Relaxed structures: I4/mmm K2HgO2(001) on P63/mmc GaSe(0001)

5 cells of K2HgO2(001) on 6 of GaSe(0001), with [010] along [11-20]; the film is strained by +1.3% and −2.5% in the plane and +0.4% along its normal. The learned potential PET-MAD placed the film on the substrate, for up to three pairs of terminations. DFT then relaxed up to 6 Å on each side of the interface, with the rest of the substrate held and the rest of the film rigid, and the same atoms of each slab alone.

The interface (36 Ga, 15 Hg, 30 K, 30 O and 36 Se atoms), relaxed in r2SCAN+rVV10:
147
Lattice="3.7575 0 0 0 19.5245 0 0 0 56" pbc="T T F"
Se 3.757 2.173 6.552
Se 1.878 5.427 6.552
Se 3.757 8.681 6.552
Se 1.878 11.935 6.552
Se 3.757 15.189 6.552
Se 1.878 18.443 6.552
Ga 1.877 1.087 7.715
Ga 3.755 4.341 7.715
Ga 1.877 7.596 7.715
Ga 3.755 10.85 7.715
Ga 1.877 14.104 7.715
Ga 3.755 17.358 7.715
Ga 1.88 1.085 10.156
Ga 0.001 4.339 10.156
Ga 1.88 7.593 10.156
Ga 0.001 10.847 10.156
Ga 1.88 14.101 10.156
Ga 0.001 17.355 10.156
Se 0 2.169 11.318
Se 1.879 5.423 11.318
Se 0 8.678 11.318
Se 1.879 11.932 11.318
Se 0 15.186 11.318
Se 1.879 18.44 11.318
Se 1.879 1.085 14.577
Se 0 4.339 14.577
Se 1.879 7.593 14.577
Se 0 10.847 14.577
Se 1.879 14.101 14.577
Se 0 17.355 14.577
Ga 0 2.169 15.737
Ga 1.879 5.423 15.737
Ga 0 8.678 15.737
Ga 1.879 11.932 15.737
Ga 0 15.186 15.737
Ga 1.879 18.44 15.737
Ga 0 2.169 18.17
Ga 1.879 5.423 18.17
Ga 0 8.678 18.17
Ga 1.879 11.932 18.17
Ga 0 15.186 18.17
Ga 1.879 18.44 18.17
Se 1.879 1.085 19.329
Se 0 4.339 19.329
Se 1.879 7.593 19.329
Se 0 10.847 19.329
Se 1.879 14.101 19.329
Se 0 17.355 19.329
Se 0 2.169 22.589
Se 1.879 5.423 22.589
Se 0 8.678 22.589
Se 1.879 11.932 22.589
Se 0 15.186 22.589
Se 1.879 18.44 22.589
Ga 1.879 1.084 23.744
Ga 0 4.337 23.742
Ga 1.879 7.597 23.745
Ga 0 10.849 23.748
Ga 0 17.353 23.749
Ga 1.879 14.103 23.751
Ga 1.879 1.087 26.177
Ga 0.001 4.328 26.171
Ga 1.879 7.606 26.178
Ga 0.001 10.848 26.182
Ga 1.879 14.111 26.188
Ga 0.001 17.346 26.184
Se 1.879 5.423 27.312
Se 1.879 11.929 27.342
Se 1.879 18.442 27.337
Se 0 2.169 27.351
Se 0 8.68 27.354
Se 0 15.185 27.371
K 1.876 1.595 30.567
K 1.876 9.426 30.563
K 1.876 13.327 30.603
K 1.876 17.215 30.621
K 1.875 5.511 30.699
O 3.755 3.54 31.033
O 3.755 7.484 31.033
O 3.755 11.372 31.012
O 3.756 15.269 31.034
O 3.756 19.173 31.017
Hg 3.749 3.537 33
Hg 3.749 7.479 33
Hg 3.75 11.363 32.98
Hg 3.75 15.267 33.002
Hg 3.75 19.177 32.985
O 3.744 3.549 34.969
O 3.744 7.46 34.969
O 3.744 11.36 34.951
O 3.744 15.266 34.971
O 3.744 19.173 34.955
K 1.866 1.6 35.361
K 1.866 5.505 35.361
K 1.866 9.41 35.361
K 1.866 13.315 35.361
K 1.866 17.219 35.361
K 3.745 3.552 37.607
K 3.745 7.457 37.607
K 3.745 11.362 37.607
K 3.745 15.267 37.607
K 3.745 19.172 37.607
O 1.866 1.6 38.01
O 1.866 5.505 38.01
O 1.866 9.409 38.01
O 1.866 13.314 38.01
O 1.866 17.219 38.01
Hg 1.866 1.6 39.997
Hg 1.866 5.505 39.997
Hg 1.866 9.409 39.997
Hg 1.866 13.314 39.997
Hg 1.866 17.219 39.997
O 1.866 1.6 41.984
O 1.866 5.505 41.984
O 1.866 9.409 41.984
O 1.866 13.314 41.984
O 1.866 17.219 41.984
K 3.745 3.552 42.387
K 3.745 7.457 42.387
K 3.745 11.362 42.387
K 3.745 15.267 42.387
K 3.745 19.172 42.387
K 1.866 1.6 44.633
K 1.866 5.505 44.633
K 1.866 9.41 44.633
K 1.866 13.315 44.633
K 1.866 17.219 44.633
O 3.74 3.551 45.024
O 3.74 7.456 45.024
O 3.74 11.361 45.024
O 3.74 15.266 45.024
O 3.74 19.171 45.024
Hg 3.749 3.554 46.995
Hg 3.749 7.459 46.995
Hg 3.749 11.364 46.995
Hg 3.749 15.269 46.995
Hg 3.749 19.174 46.995
O 3.753 3.555 48.969
O 3.753 7.46 48.969
O 3.753 11.365 48.969
O 3.753 15.27 48.969
O 3.753 19.175 48.969
K 1.874 1.603 49.402
K 1.874 5.508 49.402
K 1.874 9.412 49.402
K 1.874 13.317 49.402
K 1.874 17.222 49.402

The strained slab of I4/mmm K2HgO2(001) alone (15 Hg, 30 K and 30 O atoms), relaxed in r2SCAN+rVV10:
75
Lattice="3.7575 0 0 0 19.5245 0 0 0 32" pbc="T T F"
K 1.875 1.604 6.618
K 1.875 5.508 6.619
K 1.875 9.413 6.618
K 1.875 13.318 6.619
K 1.875 17.223 6.619
O 3.755 3.557 7.022
O 3.754 7.462 7.022
O 3.754 11.367 7.022
O 3.754 15.271 7.022
O 3.755 19.177 7.022
Hg 3.746 3.552 8.992
Hg 3.746 7.457 8.992
Hg 3.746 11.362 8.992
Hg 3.746 15.267 8.993
Hg 3.746 19.172 8.992
O 3.738 3.547 10.96
O 3.738 7.452 10.96
O 3.738 11.357 10.96
O 3.738 15.261 10.961
O 3.738 19.166 10.96
K 1.86 1.595 11.364
K 1.86 5.499 11.364
K 1.86 9.404 11.364
K 1.86 13.309 11.364
K 1.86 17.214 11.364
K 3.739 3.547 13.61
K 3.739 7.452 13.61
K 3.739 11.357 13.61
K 3.739 15.262 13.61
K 3.739 19.166 13.61
O 1.861 1.594 14.012
O 1.861 5.499 14.012
O 1.861 9.404 14.012
O 1.861 13.309 14.012
O 1.861 17.214 14.012
Hg 1.86 1.594 16
Hg 1.86 5.499 16
Hg 1.86 9.404 16
Hg 1.86 13.309 16
Hg 1.86 17.214 16
O 1.861 1.594 17.987
O 1.861 5.499 17.987
O 1.861 9.404 17.987
O 1.861 13.309 17.987
O 1.861 17.214 17.987
K 3.739 3.547 18.39
K 3.739 7.452 18.39
K 3.739 11.357 18.39
K 3.739 15.262 18.39
K 3.739 19.166 18.39
K 1.86 1.594 20.635
K 1.86 5.499 20.635
K 1.86 9.404 20.635
K 1.86 13.309 20.635
K 1.86 17.214 20.635
O 3.734 3.546 21.027
O 3.734 7.451 21.027
O 3.734 11.356 21.027
O 3.734 15.261 21.027
O 3.734 19.166 21.027
Hg 3.744 3.549 22.998
Hg 3.744 7.454 22.998
Hg 3.744 11.359 22.998
Hg 3.744 15.264 22.998
Hg 3.744 19.169 22.998
O 3.748 3.55 24.972
O 3.748 7.455 24.972
O 3.748 11.36 24.972
O 3.748 15.264 24.972
O 3.748 19.169 24.972
K 1.868 1.597 25.405
K 1.868 5.502 25.405
K 1.868 9.407 25.405
K 1.868 13.312 25.405
K 1.868 17.217 25.405
